Relaxed structures from a DFT study of an N dangling bond (backed by three Ga) near the interface of Al2SiO5 on GaN(0001)

They can include metastable forms and reference structures, such as a clean host or a free molecule. Learned potentials proposed many of the starting structures, and made any amorphous part.

A periodic cell (Al30Ga75H3N75O76Si15, charge -1), relaxed in r2SCAN:
274
Lattice="11.4785 0 0 -0.4415 11.47 0 0.5053 -0.5656 23.5528" pbc="T T T"
N 3.579 0.944 0.047
N 0.99 10.139 0.037
N 0.467 1.662 0.067
N 2.689 3.961 0.112
N 8.08 5.552 0.092
N 10.28 7.846 0.069
N 7.229 8.609 0.053
N 9.374 10.872 0.087
Ga 5.307 1.49 0.438
Ga 8.443 0.719 0.508
Ga 3.638 7.54 0.545
Ga 2.832 10.645 0.546
Ga 7.567 3.731 0.564
Ga 4.504 4.506 0.569
Ga 1.419 5.292 0.636
Ga 9.878 6.006 0.616
Ga 6.693 6.825 0.626
Ga 5.837 9.845 0.566
Ga 2.294 2.142 0.675
Ga 10.703 2.996 0.666
Ga 0.589 8.345 0.653
Ga 8.933 9.081 0.724
Ga -0.328 11.381 0.717
N 8.473 0.686 2.492
N 5.416 1.458 2.489
N 7.599 3.746 2.53
N 3.618 7.558 2.541
N 5.846 9.884 2.535
N 2.278 2.205 2.638
N 10.689 2.982 2.611
N 4.513 4.499 2.553
N 1.424 5.302 2.592
N 9.826 6.041 2.579
N 6.722 6.812 2.588
N 0.559 8.334 2.592
N 8.945 9.1 2.645
N 2.752 10.606 2.565
N -0.347 11.378 2.641
Ga 3.648 0.928 3.148
Ga 6.708 0.197 3.168
Ga 8.909 2.468 3.176
Ga 5.831 3.224 3.163
Ga 2.749 3.995 3.188
Ga 11.144 4.769 3.219
Ga 8.046 5.529 3.183
Ga 4.945 6.285 3.17
Ga 1.883 7.067 3.232
Ga 10.276 7.819 3.231
Ga 7.152 8.598 3.203
Ga 4.072 9.347 3.169
Ga 1.011 10.119 3.232
Ga 9.352 10.899 3.225
Ga 0.533 1.702 3.253
N 6.723 0.183 5.141
N 3.633 0.933 5.146
N 8.923 2.465 5.14
N 5.835 3.236 5.133
N 8.049 5.528 5.148
N 4.948 6.293 5.136
N 4.074 9.351 5.147
N 0.535 1.695 5.208
N 2.745 3.995 5.16
N 11.144 4.762 5.17
N 1.869 7.066 5.184
N 10.269 7.831 5.184
N 7.158 8.595 5.162
N 0.986 10.122 5.191
N 9.365 10.892 5.177
Ga 11.574 -0.09 5.831
Ga 8.482 0.691 5.794
Ga 5.388 1.456 5.768
Ga 2.316 2.208 5.797
Ga 10.687 2.978 5.788
Ga 7.597 3.739 5.766
Ga 4.51 4.513 5.769
Ga 1.435 5.274 5.794
Ga 9.818 6.04 5.778
Ga 6.708 6.802 5.766
Ga 3.645 7.571 5.793
Ga 0.557 8.346 5.827
Ga 8.925 9.101 5.794
Ga 5.829 9.869 5.786
Ga 2.758 10.626 5.806
N 8.498 0.689 7.75
N 5.381 1.464 7.727
N 10.696 2.98 7.745
N 7.602 3.736 7.726
N 4.503 4.515 7.729
N 1.435 5.278 7.747
N 9.831 6.042 7.726
N 6.704 6.8 7.723
N 3.645 7.566 7.745
N 5.826 9.871 7.747
N 11.565 -0.095 7.803
N 2.305 2.205 7.781
N 0.568 8.36 7.787
N 8.93 9.096 7.754
N 2.747 10.617 7.784
Ga 6.715 0.2 8.342
Ga 8.051 5.537 8.308
Ga 3.64 0.923 8.405
Ga 0.524 1.698 8.392
Ga 8.935 2.475 8.376
Ga 5.82 3.25 8.357
Ga 2.752 4.005 8.388
Ga 11.152 4.762 8.358
Ga 4.944 6.284 8.4
Ga 1.89 7.06 8.39
Ga 10.274 7.828 8.365
Ga 7.153 8.583 8.361
Ga 4.069 9.331 8.423
Ga 9.348 10.869 8.429
Ga 0.992 10.14 8.471
N 8.073 5.552 10.238
N 6.711 0.23 10.27
N 8.947 2.492 10.341
N 5.813 3.268 10.309
N 11.167 4.758 10.313
N 1.897 7.057 10.326
N 10.305 7.817 10.306
N 7.142 8.572 10.305
N 3.637 0.915 10.383
N 0.501 1.693 10.363
N 2.741 4.007 10.363
N 4.938 6.262 10.363
N 4.07 9.301 10.38
N 9.306 10.859 10.414
N 0.978 10.173 10.495
Ga 7.596 3.797 10.85
Ga 5.402 1.469 10.933
Ga 2.287 2.206 10.885
Ga 9.83 6.043 10.854
Ga 6.716 6.782 10.891
Ga 0.581 8.324 10.947
Ga 5.843 9.887 10.898
Ga 8.437 0.716 10.971
Ga 10.698 3.008 10.978
Ga 4.5 4.51 11.044
Ga 1.435 5.303 10.959
Ga 8.907 9.019 11.013
Ga 11.484 -0.063 11.055
Ga 3.64 7.528 11.115
Ga 2.816 10.592 11.117
H 9.012 8.653 12.492
O 6.014 10.351 12.609
O 2.232 2.099 12.749
O 7.566 3.841 12.699
O 9.793 5.682 12.703
O 6.843 6.42 12.681
O 8.345 1.095 12.842
O 5.452 1.821 12.794
O 0.953 8.178 12.758
O 11.08 0.379 12.912
O 11.1 3.162 12.888
O 4.163 4.168 12.916
O 1.191 5.456 12.863
O 3.569 7.086 12.896
O 3.309 10.422 12.883
Al 7.105 2.272 13.409
Al 0.615 1.781 13.516
Al 11.142 4.838 13.486
Al 8.191 5.438 13.505
Al 3.865 2.242 13.605
Al 2.156 6.66 13.796
Al 9.499 0.199 13.907
O 8.138 10.104 14.018
Si 6.45 10.088 14.1
Si 0.549 8.824 14.187
Al 6.354 7.051 14.289
O 1.329 10.213 14.431
Si 2.873 10.791 14.377
Si 4.28 4.766 14.45
O 10.491 8.892 14.478
O 3.462 0.89 14.634
O 8.129 7.048 14.625
O 5.94 8.658 14.628
O 5.564 5.602 14.845
O 8.753 4.483 14.874
Al 8.834 8.647 14.864
O 7.083 2.418 15.077
O 4.083 3.254 15.137
O 2.955 5.521 15.1
O 1.157 7.546 15.085
O 6.467 -0.273 15.162
O 0.789 1.717 15.188
O 11.2 5.248 15.259
O 9.718 0.769 15.49
O 3.547 10.272 15.839
Si 9.768 4.755 16.024
Al 0.101 6.75 16.44
O 8.633 9.275 16.425
Al 1.049 0.803 16.569
Si 6.651 2.441 16.576
Al 5.613 -0.361 16.66
O 5.281 1.526 16.835
Al 3.599 2.41 16.758
O 10.123 3.361 16.826
O 1.791 3.511 16.944
O 9.701 6.111 16.949
O 0.759 10.558 16.866
Al 9.482 1.398 17.041
Al 2.795 5.055 16.976
O 6.588 3.895 17.217
O 2.676 0.97 17.294
O 1.469 6.183 17.42
O 11.151 8.142 17.401
Al 2.652 10.631 17.392
O 7.743 1.589 17.508
Al 0.253 3.233 17.682
O 3.893 6.592 17.683
O 6.722 6.774 17.72
O 4.003 3.882 17.765
Si 8.147 9.717 17.846
O 6.532 10.143 17.769
O 11.323 1.386 17.878
Si 0.382 9.416 17.975
Al 8.439 6.727 18.236
O 2.019 9.05 18.2
O 4.205 10.808 18.212
O 9.354 -0.261 18.261
Si 5.33 6.891 18.51
Al 2.423 7.322 18.462
Al 5.559 4.073 18.61
O 8.445 8.443 18.815
O 11.332 4.104 19.125
O 4.957 8.3 19.229
Al 5.43 10.055 19.221
O 11.218 10.191 19.196
Al 10.749 0.163 19.271
O 9.198 2.525 19.324
O 8.847 5.294 19.259
Al 7.57 1.723 19.389
O 5.392 5.586 19.546
O 6.246 2.828 19.636
Si 9.777 4.059 19.63
O 7.075 0.097 19.987
O 2.057 6.927 20.053
O 10.688 0.906 20.921
O 5.354 9.993 21.067
O 1.699 -0.404 21.261
O 7.725 2.023 21.319
O 1.43 2.562 21.31
O 10.134 3.768 21.257
O 2.3 4.731 21.342
O 9.37 7.309 21.303
O 6.346 7.501 21.342
O 8.035 9.854 21.333
O 4.652 2.887 21.374
O 0.231 8.626 21.449
O 2.912 9.001 21.359
Si 6.299 3.006 21.506
O 6.811 4.537 21.486
Al 5.686 5.867 21.505
O 0.223 6 21.459
Si 2.438 6.356 21.506
O 4.063 6.67 21.498
Si 6.742 10.793 21.484
Al 9.468 2.123 21.604
Al 0.461 4.228 21.585
Al 4.601 8.437 21.568
Al 7.918 8.143 21.706
Al 0.861 0.982 21.77
Al 3.051 3.216 21.822
Si 1.514 9.584 21.817
Si 10.857 7.306 21.859
H 8.525 4.995 22.625
H 9.887 10.23 22.621
N 7.177 -0.338 23.248
N 6.331 2.703 23.394
N 2.312 6.525 23.373
N 9.471 1.93 23.474
N 11.687 4.165 23.524
N 5.475 5.713 23.527
N 4.622 8.741 23.506

A periodic cell (Al30Ga75H3N75O76Si15, net moment 1 μB), relaxed in r2SCAN:
274
Lattice="11.4785 0 0 -0.4415 11.47 0 0.5053 -0.5656 23.5528" pbc="T T T"
N 7.239 8.61 0.039
N 0.996 10.136 0.034
N 0.467 1.667 0.059
N 2.695 3.969 0.087
N 8.078 5.558 0.076
N 10.284 7.849 0.061
N 9.386 10.874 0.075
N 3.596 0.932 0.23
Ga 8.463 0.727 0.496
Ga 5.407 1.507 0.488
Ga 3.641 7.531 0.534
Ga 10.685 3.008 0.648
Ga 7.577 3.741 0.55
Ga 4.509 4.516 0.58
Ga 1.417 5.302 0.63
Ga 9.879 6.009 0.609
Ga 6.697 6.829 0.622
Ga 5.849 9.836 0.559
Ga 2.818 10.537 0.579
Ga 2.225 2.213 0.7
Ga 0.586 8.332 0.653
Ga 8.938 9.083 0.719
Ga -0.326 11.381 0.717
N 8.474 0.69 2.479
N 5.407 1.452 2.486
N 7.601 3.745 2.517
N 3.619 7.562 2.532
N 5.849 9.883 2.526
N 2.285 2.204 2.631
N 10.689 2.983 2.594
N 4.511 4.501 2.552
N 1.428 5.3 2.582
N 9.828 6.042 2.568
N 6.725 6.813 2.58
N 0.563 8.335 2.587
N 8.949 9.102 2.636
N 2.758 10.613 2.558
N -0.343 11.381 2.635
Ga 6.72 0.187 3.17
Ga 3.645 0.928 3.187
Ga 8.91 2.47 3.175
Ga 5.836 3.237 3.165
Ga 2.752 4.007 3.201
Ga 11.144 4.77 3.215
Ga 8.049 5.53 3.182
Ga 4.949 6.291 3.171
Ga 1.886 7.066 3.233
Ga 10.276 7.818 3.231
Ga 7.159 8.595 3.204
Ga 4.084 9.339 3.177
Ga 1.003 10.116 3.237
Ga 9.352 10.899 3.224
Ga 0.523 1.703 3.256
N 6.723 0.184 5.132
N 8.925 2.466 5.132
N 5.835 3.234 5.124
N 8.05 5.528 5.141
N 4.949 6.293 5.131
N 4.074 9.353 5.141
N 3.633 0.933 5.152
N 0.538 1.697 5.201
N 2.745 3.993 5.158
N 11.146 4.762 5.162
N 1.871 7.066 5.179
N 10.271 7.832 5.178
N 7.159 8.596 5.157
N 0.99 10.123 5.185
N 9.367 10.893 5.171
Ga 11.575 -0.089 5.833
Ga 8.485 0.692 5.794
Ga 5.393 1.457 5.776
Ga 2.314 2.211 5.811
Ga 10.688 2.981 5.79
Ga 7.6 3.74 5.767
Ga 4.513 4.514 5.773
Ga 1.433 5.275 5.798
Ga 9.819 6.04 5.778
Ga 6.71 6.803 5.768
Ga 3.646 7.57 5.796
Ga 0.558 8.344 5.829
Ga 8.927 9.101 5.795
Ga 5.832 9.869 5.788
Ga 2.758 10.622 5.818
N 8.498 0.689 7.744
N 5.382 1.464 7.725
N 10.697 2.979 7.74
N 7.601 3.735 7.721
N 4.503 4.514 7.726
N 1.436 5.277 7.745
N 9.832 6.041 7.722
N 6.705 6.799 7.719
N 3.646 7.565 7.742
N 8.931 9.095 7.75
N 5.827 9.871 7.742
N 11.567 -0.095 7.798
N 2.306 2.205 7.782
N 0.569 8.359 7.782
N 2.749 10.617 7.784
Ga 6.716 0.199 8.344
Ga 8.052 5.537 8.309
Ga 3.641 0.923 8.411
Ga 0.523 1.698 8.396
Ga 8.936 2.476 8.376
Ga 5.822 3.25 8.362
Ga 2.753 4.007 8.393
Ga 11.153 4.762 8.361
Ga 4.945 6.283 8.402
Ga 1.891 7.06 8.393
Ga 10.275 7.826 8.366
Ga 7.155 8.582 8.362
Ga 4.071 9.329 8.427
Ga 9.349 10.868 8.428
Ga 0.992 10.139 8.474
N 8.073 5.55 10.237
N 6.711 0.228 10.267
N 8.947 2.492 10.337
N 5.813 3.267 10.309
N 11.167 4.756 10.313
N 1.897 7.056 10.327
N 10.307 7.815 10.305
N 7.143 8.57 10.302
N 3.638 0.915 10.382
N 0.502 1.693 10.361
N 2.741 4.006 10.364
N 4.938 6.261 10.361
N 4.07 9.3 10.38
N 9.308 10.857 10.409
N 0.979 10.171 10.491
Ga 5.403 1.467 10.937
Ga 2.287 2.206 10.887
Ga 7.597 3.796 10.852
Ga 9.83 6.042 10.857
Ga 6.716 6.78 10.891
Ga 0.582 8.323 10.949
Ga 5.844 9.885 10.897
Ga 8.438 0.715 10.964
Ga 10.698 3.007 10.98
Ga 4.5 4.509 11.047
Ga 1.433 5.302 10.963
Ga 8.908 9.018 11.011
Ga 11.486 -0.064 11.052
Ga 3.64 7.525 11.117
Ga 2.816 10.592 11.118
H 9.013 8.65 12.49
O 6.011 10.354 12.606
O 2.232 2.093 12.749
O 7.57 3.834 12.701
O 9.791 5.678 12.704
O 6.835 6.409 12.678
O 8.347 1.088 12.834
O 5.453 1.818 12.797
O 0.959 8.182 12.76
O 11.086 0.374 12.906
O 11.099 3.16 12.887
O 4.16 4.165 12.917
O 1.186 5.456 12.866
O 3.569 7.08 12.896
O 3.306 10.431 12.885
Al 7.109 2.264 13.409
Al 0.614 1.78 13.516
Al 11.139 4.835 13.491
Al 8.187 5.433 13.506
Al 3.865 2.242 13.604
Al 2.152 6.661 13.794
Al 9.503 0.185 13.887
O 8.136 10.096 14.015
Si 6.448 10.084 14.096
Si 0.549 8.826 14.187
Al 6.348 7.048 14.283
O 1.329 10.213 14.44
Si 2.871 10.796 14.379
Si 4.277 4.767 14.45
O 10.491 8.892 14.478
O 3.461 0.894 14.644
O 8.124 7.041 14.618
O 5.935 8.655 14.624
O 5.56 5.602 14.85
O 8.749 4.481 14.88
Al 8.832 8.638 14.853
O 7.107 2.407 15.08
O 4.086 3.253 15.137
O 2.949 5.517 15.102
O 1.154 7.546 15.086
O 6.471 -0.274 15.158
O 0.786 1.731 15.19
O 11.191 5.249 15.267
O 9.726 0.757 15.467
O 3.549 10.277 15.842
Si 9.759 4.758 16.032
Al 0.095 6.758 16.436
O 8.624 9.238 16.425
Al 5.609 -0.369 16.649
Al 1.06 0.827 16.573
Si 6.67 2.445 16.575
O 5.303 1.527 16.84
Al 3.624 2.406 16.751
O 10.104 3.37 16.855
O 0.756 10.58 16.876
Al 9.491 1.376 17.012
O 1.772 3.518 16.968
Al 2.779 5.052 16.968
O 9.692 6.116 16.958
O 6.606 3.899 17.218
O 2.686 0.983 17.3
O 1.461 6.187 17.421
O 11.152 8.152 17.404
Al 2.652 10.641 17.392
O 7.772 1.611 17.523
Al 11.714 3.247 17.702
O 3.89 6.616 17.689
O 6.709 6.791 17.73
O 4.007 3.892 17.75
Si 8.142 9.708 17.837
O 6.528 10.136 17.758
O 11.308 1.395 17.883
Si 0.385 9.427 17.974
O 9.361 -0.272 18.237
Al 8.43 6.741 18.229
O 2.02 9.061 18.196
O 4.207 10.812 18.213
Al 2.411 7.331 18.449
Si 5.319 6.904 18.52
Al 5.561 4.086 18.594
O 8.437 8.451 18.83
O 11.315 4.109 19.159
Al 5.437 10.07 19.217
O 11.235 10.197 19.211
Al 10.747 0.155 19.256
O 8.823 5.313 19.272
O 4.96 8.308 19.276
Al 7.541 1.727 19.381
O 9.165 2.544 19.437
O 5.383 5.589 19.548
O 6.204 2.821 19.636
Si 9.758 4.091 19.66
O 7.088 0.081 19.96
O 2.067 6.954 20.05
O 10.682 0.903 20.907
O 5.356 10.018 21.078
O 1.734 -0.378 21.292
O 7.669 1.973 21.34
O 1.417 2.567 21.305
O 10.12 3.812 21.289
O 2.328 4.724 21.311
O 9.389 7.302 21.296
O 6.359 7.494 21.34
O 8.044 9.86 21.341
O 4.619 2.639 21.417
O 0.235 8.644 21.448
O 2.928 9.032 21.359
Al 9.438 2.141 21.54
Si 6.25 2.941 21.508
O 6.718 4.482 21.494
Al 5.677 5.871 21.5
O 0.276 6.019 21.467
Si 2.426 6.352 21.494
O 4.058 6.675 21.5
Al 4.611 8.433 21.519
Si 6.754 10.804 21.474
Al 0.462 4.231 21.567
Al 7.932 8.142 21.688
Al 0.836 0.989 21.756
Al 3.051 3.2 21.793
Si 1.522 9.591 21.809
Si 10.874 7.314 21.855
H 8.541 5.004 22.608
H 9.896 10.231 22.608
N 7.182 -0.34 23.25
N 9.468 1.935 23.434
N 6.323 2.7 23.416
N 2.317 6.524 23.368
N 11.693 4.171 23.513
N 5.478 5.714 23.526
N 4.635 8.733 23.488

A periodic cell (Al30Ga75H3N75O76Si15, charge +1), relaxed in r2SCAN:
274
Lattice="11.4785 0 0 -0.4415 11.47 0 0.5053 -0.5656 23.5528" pbc="T T T"
N 7.245 8.605 0.032
N 1.001 10.133 0.037
N 0.475 1.663 0.065
N 2.698 3.955 0.098
N 8.084 5.555 0.075
N 10.292 7.845 0.062
N 9.389 10.873 0.073
N 3.6 0.928 0.23
Ga 8.465 0.727 0.489
Ga 5.38 1.492 0.47
Ga 7.583 3.736 0.545
Ga 3.639 7.532 0.532
Ga 5.857 9.835 0.548
Ga 10.692 3.003 0.645
Ga 4.506 4.504 0.579
Ga 1.422 5.293 0.633
Ga 9.885 6.006 0.609
Ga 6.707 6.83 0.613
Ga 2.829 10.56 0.552
Ga 2.251 2.18 0.699
Ga 0.594 8.332 0.655
Ga 8.944 9.082 0.712
Ga -0.322 11.378 0.714
N 8.477 0.692 2.475
N 5.412 1.458 2.495
N 7.603 3.748 2.515
N 3.622 7.564 2.534
N 5.853 9.883 2.521
N 2.285 2.209 2.647
N 10.689 2.985 2.594
N 4.512 4.507 2.556
N 1.429 5.303 2.587
N 9.83 6.044 2.568
N 6.727 6.815 2.575
N 0.565 8.338 2.59
N 8.951 9.104 2.631
N 2.761 10.616 2.561
N -0.342 11.382 2.635
Ga 6.729 0.184 3.162
Ga 3.649 0.931 3.18
Ga 8.912 2.472 3.171
Ga 5.842 3.24 3.161
Ga 2.75 4.011 3.203
Ga 11.145 4.77 3.215
Ga 8.053 5.531 3.177
Ga 4.954 6.295 3.17
Ga 1.886 7.069 3.233
Ga 10.278 7.82 3.228
Ga 7.164 8.596 3.198
Ga 4.092 9.339 3.168
Ga 1.002 10.118 3.234
Ga 9.354 10.9 3.22
Ga 0.52 1.705 3.255
N 6.72 0.19 5.126
N 8.922 2.472 5.129
N 5.832 3.24 5.123
N 8.047 5.534 5.136
N 4.947 6.299 5.13
N 4.071 9.359 5.136
N 3.631 0.938 5.15
N 0.535 1.702 5.201
N 2.744 3.998 5.162
N 11.143 4.767 5.161
N 1.868 7.07 5.179
N 10.268 7.837 5.176
N 7.156 8.602 5.152
N 0.988 10.129 5.184
N 9.364 10.898 5.167
Ga 11.572 -0.084 5.832
Ga 8.484 0.7 5.791
Ga 5.389 1.463 5.775
Ga 2.31 2.215 5.812
Ga 10.685 2.986 5.791
Ga 7.599 3.747 5.765
Ga 4.51 4.52 5.775
Ga 1.429 5.28 5.799
Ga 9.817 6.046 5.777
Ga 6.709 6.809 5.767
Ga 3.641 7.574 5.795
Ga 0.554 8.348 5.828
Ga 8.925 9.108 5.793
Ga 5.829 9.874 5.784
Ga 2.754 10.627 5.818
N 8.493 0.696 7.739
N 5.378 1.47 7.722
N 10.693 2.985 7.739
N 7.596 3.742 7.717
N 4.5 4.52 7.725
N 1.433 5.283 7.744
N 9.828 6.047 7.719
N 6.701 6.806 7.716
N 3.642 7.572 7.739
N 8.927 9.102 7.747
N 5.822 9.877 7.737
N 11.564 -0.089 7.794
N 2.303 2.211 7.78
N 0.564 8.365 7.78
N 2.745 10.622 7.782
Ga 6.714 0.204 8.344
Ga 8.049 5.542 8.31
Ga 3.637 0.929 8.414
Ga 0.519 1.705 8.397
Ga 8.932 2.482 8.377
Ga 5.819 3.256 8.364
Ga 2.749 4.012 8.397
Ga 11.148 4.767 8.363
Ga 4.942 6.29 8.404
Ga 1.887 7.065 8.394
Ga 10.27 7.831 8.365
Ga 7.152 8.587 8.36
Ga 4.066 9.335 8.429
Ga 9.346 10.876 8.424
Ga 0.987 10.146 8.477
N 8.068 5.556 10.234
N 6.706 0.234 10.265
N 8.942 2.498 10.335
N 5.808 3.273 10.308
N 11.162 4.762 10.311
N 1.892 7.061 10.325
N 10.3 7.821 10.303
N 7.138 8.578 10.3
N 3.633 0.92 10.381
N 0.497 1.699 10.358
N 2.736 4.012 10.364
N 4.933 6.267 10.359
N 4.066 9.305 10.379
N 9.304 10.867 10.401
N 0.975 10.177 10.489
Ga 5.397 1.473 10.94
Ga 2.282 2.212 10.891
Ga 7.591 3.802 10.855
Ga 9.826 6.046 10.861
Ga 6.712 6.785 10.894
Ga 5.837 9.892 10.901
Ga 8.434 0.722 10.966
Ga 10.693 3.012 10.983
Ga 1.428 5.307 10.968
Ga 0.577 8.329 10.952
Ga 8.904 9.03 10.999
Ga 11.482 -0.057 11.053
Ga 4.495 4.515 11.053
Ga 3.633 7.53 11.12
Ga 2.81 10.597 11.123
H 9.013 8.681 12.484
O 6.013 10.362 12.607
O 7.564 3.835 12.701
O 9.787 5.681 12.703
O 6.835 6.413 12.677
O 8.347 1.087 12.833
O 5.452 1.819 12.797
O 2.229 2.092 12.75
O 0.953 8.186 12.757
O 11.083 0.375 12.903
O 11.096 3.16 12.886
O 4.157 4.165 12.917
O 1.18 5.457 12.866
O 3.564 7.079 12.894
O 3.306 10.43 12.885
Al 7.109 2.264 13.411
Al 0.611 1.78 13.519
Al 11.132 4.835 13.495
Al 8.185 5.433 13.51
Al 3.862 2.239 13.607
Al 2.151 6.656 13.8
Al 9.502 0.18 13.886
O 8.133 10.088 14.017
Si 6.445 10.082 14.099
Si 0.546 8.825 14.187
Al 6.344 7.047 14.284
O 1.327 10.212 14.439
Si 2.869 10.793 14.381
Si 4.278 4.763 14.452
O 10.485 8.892 14.474
O 3.458 0.892 14.645
O 8.12 7.038 14.62
O 5.925 8.654 14.618
O 5.563 5.597 14.847
O 8.759 4.475 14.873
Al 8.832 8.632 14.864
O 7.112 2.401 15.081
O 4.088 3.25 15.138
O 2.95 5.514 15.103
O 1.15 7.544 15.084
O 6.473 -0.278 15.163
O 0.778 1.728 15.192
O 11.194 5.244 15.272
O 9.727 0.745 15.468
O 3.548 10.274 15.843
Si 9.76 4.752 16.034
Al 0.096 6.752 16.438
O 8.621 9.228 16.436
Al 1.058 0.82 16.573
Si 6.672 2.439 16.575
Al 5.606 -0.373 16.652
O 5.304 1.524 16.845
Al 3.621 2.402 16.752
O 10.103 3.364 16.859
O 0.754 10.574 16.877
Al 9.494 1.369 17.011
O 1.774 3.511 16.966
Al 2.778 5.046 16.966
O 9.69 6.11 16.959
O 6.61 3.894 17.218
O 2.684 0.977 17.3
O 1.464 6.183 17.422
O 11.15 8.145 17.406
Al 2.649 10.636 17.393
O 7.776 1.61 17.527
Al 0.238 3.241 17.703
O 3.896 6.615 17.687
O 6.71 6.789 17.73
O 4.007 3.889 17.751
Si 8.141 9.704 17.847
O 6.527 10.13 17.767
O 11.307 1.389 17.884
Si 0.383 9.42 17.975
O 9.36 -0.277 18.244
Al 8.432 6.738 18.228
O 2.019 9.056 18.198
O 4.204 10.804 18.215
Al 2.415 7.328 18.443
Si 5.32 6.905 18.517
Al 5.562 4.082 18.586
O 8.434 8.445 18.843
O 11.319 4.108 19.16
Al 5.434 10.067 19.221
O 11.233 10.188 19.213
Al 10.75 0.149 19.258
O 8.819 5.31 19.276
O 4.959 8.299 19.293
Al 7.545 1.723 19.38
O 9.168 2.542 19.453
O 5.388 5.585 19.548
O 6.213 2.828 19.642
Si 9.762 4.092 19.66
O 7.087 0.083 19.967
O 2.093 6.947 20.049
O 10.685 0.899 20.91
O 5.364 10.007 21.082
O 1.734 -0.383 21.288
O 7.67 1.973 21.348
O 1.416 2.559 21.309
O 10.126 3.82 21.291
O 2.338 4.71 21.32
O 9.403 7.285 21.297
O 6.366 7.481 21.342
O 8.05 9.856 21.342
O 4.623 2.631 21.418
O 0.243 8.64 21.448
O 2.932 9.023 21.364
Al 9.444 2.143 21.531
Si 6.251 2.927 21.501
O 6.708 4.476 21.513
Al 5.673 5.865 21.459
O 0.317 6.025 21.477
Si 2.415 6.339 21.501
O 4.058 6.662 21.516
Al 4.614 8.425 21.508
Si 6.758 10.798 21.474
Al 0.469 4.223 21.567
Al 7.945 8.134 21.673
Al 0.838 0.981 21.758
Al 3.051 3.18 21.799
Si 1.528 9.59 21.809
Si 10.887 7.311 21.856
H 8.56 5.002 22.607
H 9.9 10.231 22.606
N 7.185 -0.343 23.251
N 9.473 1.935 23.43
N 6.325 2.697 23.423
N 2.322 6.517 23.379
N 11.698 4.168 23.514
N 5.48 5.708 23.543
N 4.638 8.729 23.491
